Relaxed point defects in NaInTe2 (I4/mcm)

Each is one defect in a periodic cell, named by the atoms that it adds and removes. Nearby atoms may have rearranged, and its site needn't be the most stable one. Unless it was free, the lattice is the bulk crystal's, which may come from another functional.

One interstitial H atom (HIn12Na12Te24, charge +1), loosely relaxed in r2SCAN+rVV10:
49
Lattice="8.2793 -8.2793 0 4.1396 -4.1396 10.7968 -4.1396 -12.4189 3.5989" pbc="T T T"
Na 0.258 -8.283 1.749
In 4.237 -8.276 1.799
In 0.002 -4.152 1.778
Te 1.607 -5.647 3.55
Te 2.573 -18.092 3.57
Te 5.957 -15.457 3.632
Te 1.602 -13.893 3.575
H 5.658 -13.761 3.56
Te 6.624 -11.091 3.64
Te -1.539 -10.858 3.65
Te 2.625 -9.786 3.581
Te 5.773 -6.761 3.614
Na 4.186 -20.683 5.367
Na -0.054 -16.497 5.39
In 8.33 -12.486 5.414
In 0.034 -12.405 5.413
Na 8.249 -8.277 5.41
In 4.16 -8.246 5.395
In 4.002 -16.643 5.494
Na 3.997 -12.271 5.503
Na 0.245 -8.346 5.487
Te 5.693 -9.828 7.146
Te 5.686 -18.091 7.196
Te 6.764 -14.005 7.206
Te -1.597 -13.916 7.165
Te 1.541 -10.85 7.231
Te 9.805 -10.846 7.175
Te 2.664 -6.726 7.247
Te 2.604 -14.998 7.26
Na 0.005 -16.557 8.999
In 4.178 -16.564 9.03
Na 8.36 -16.469 8.977
In -0.078 -12.371 8.982
Na 4.167 -12.355 9.034
In 8.257 -12.383 8.978
In 4.207 -8.307 9.008
Na 4.153 -4.167 8.961
Te 1.516 -13.974 10.679
Te 9.861 -13.923 10.726
Te 2.621 -18.089 10.826
Te 5.684 -14.964 10.805
Te 2.622 -9.849 10.775
Te 5.702 -6.72 10.82
Te 6.789 -19.091 10.89
Te 6.798 -10.854 10.855
In 8.256 -20.81 12.514
Na 8.174 -16.349 12.489
Na 4.133 -20.636 12.602
In 4.137 -16.502 12.606

One interstitial H atom (HIn12Na12Te24, charge -1), loosely relaxed in r2SCAN+rVV10:
49
Lattice="8.2793 -8.2793 0 4.1396 -4.1396 10.7968 -4.1396 -12.4189 3.5989" pbc="T T T"
Na 4.053 -4.125 1.749
Na 4.158 -12.421 1.844
In 4.168 -8.292 1.804
Na 8.284 -8.334 1.782
Na 0.016 -8.193 1.813
In 0.099 -3.853 1.821
H 1.098 -2.476 2.482
Te 2.523 -9.806 3.528
Te 2.592 -18.099 3.585
Te 1.496 -13.943 3.605
Te 5.665 -6.748 3.635
Te 1.531 -5.657 3.58
Te 5.699 -15.01 3.657
Te -1.562 -10.916 3.652
Te 6.502 -10.947 3.781
In 4.078 -16.521 5.401
Na 4.057 -12.446 5.427
In 8.248 -12.438 5.386
Na -0.007 -8.282 5.411
In 4.042 -8.302 5.38
Na 8.147 -8.326 5.381
Na 4.099 -4.17 5.374
In -0.072 -12.482 5.459
Te 5.676 -18.091 7.103
Te 5.567 -9.908 7.126
Te 6.748 -13.979 7.242
Te 1.525 -10.855 7.158
Te 9.799 -10.868 7.204
Te 2.557 -6.767 7.227
Te 2.569 -14.999 7.253
Te -1.636 -13.9 7.371
In 4.19 -16.569 8.967
Na 8.31 -16.548 9.029
Na 4.123 -12.398 9.015
In 8.269 -12.387 9.01
In 4.123 -8.349 8.965
In -0.007 -12.317 9.051
Te 5.831 -6.722 10.376
Te 2.632 -18.102 10.719
Te 5.7 -15.016 10.8
Te 1.607 -13.887 10.783
Te 9.863 -13.918 10.773
Te 6.777 -19.09 10.948
Te 6.748 -10.868 10.851
Te 2.649 -9.697 10.946
Na 4.174 -20.708 12.566
In 8.348 -20.702 12.634
Na 0.046 -16.595 12.579
In 4.104 -16.549 12.582

One interstitial H atom (HIn12Na12Te24, atomic moments summing to 0.6 μB), loosely relaxed in r2SCAN+rVV10:
49
Lattice="8.2793 -8.2793 0 4.1396 -4.1396 10.7968 -4.1396 -12.4189 3.5989" pbc="T T T"
In 4.236 -8.281 1.799
In -0.004 -4.138 1.778
Te 1.617 -5.632 3.543
Te 2.531 -18.131 3.614
Te 6.048 -15.459 3.576
Te 1.617 -13.896 3.565
H 5.688 -13.788 3.574
Te 6.63 -11.05 3.639
Te 2.618 -9.779 3.588
Te 5.764 -6.752 3.605
Te -1.533 -10.859 3.65
Na 4.194 -20.654 5.37
Na -0.011 -16.489 5.403
In 8.329 -12.471 5.406
In 0.049 -12.408 5.416
In 4.162 -8.232 5.4
In 4.011 -16.556 5.466
Na 3.988 -12.278 5.503
Na 0.213 -8.343 5.502
Te 5.697 -9.833 7.146
Te 5.694 -18.094 7.179
Te 6.761 -13.999 7.194
Te -1.607 -13.916 7.153
Te 9.804 -10.851 7.183
Te 1.542 -10.831 7.235
Te 2.567 -14.961 7.335
Te 2.648 -6.722 7.254
Na 4.148 -20.658 9.007
In 4.181 -16.578 9.015
Na 0.013 -16.531 8.992
Na 8.307 -16.523 8.99
In -0.089 -12.366 8.992
Na 4.128 -12.389 9.031
In 8.249 -12.389 8.981
In 4.198 -8.313 9.007
Te 1.53 -14.008 10.627
Te 9.848 -13.945 10.724
Te 2.618 -18.111 10.827
Te 5.695 -14.964 10.799
Te 2.621 -9.854 10.789
Te 5.706 -6.721 10.814
Te 6.767 -19.09 10.894
Te 6.783 -10.863 10.856
In 8.249 -20.868 12.526
Na 8.16 -16.369 12.499
Na 4.396 -12.432 12.534
Na 4.175 -20.643 12.607
Na 0.021 -16.565 12.564
In 4.134 -16.499 12.593
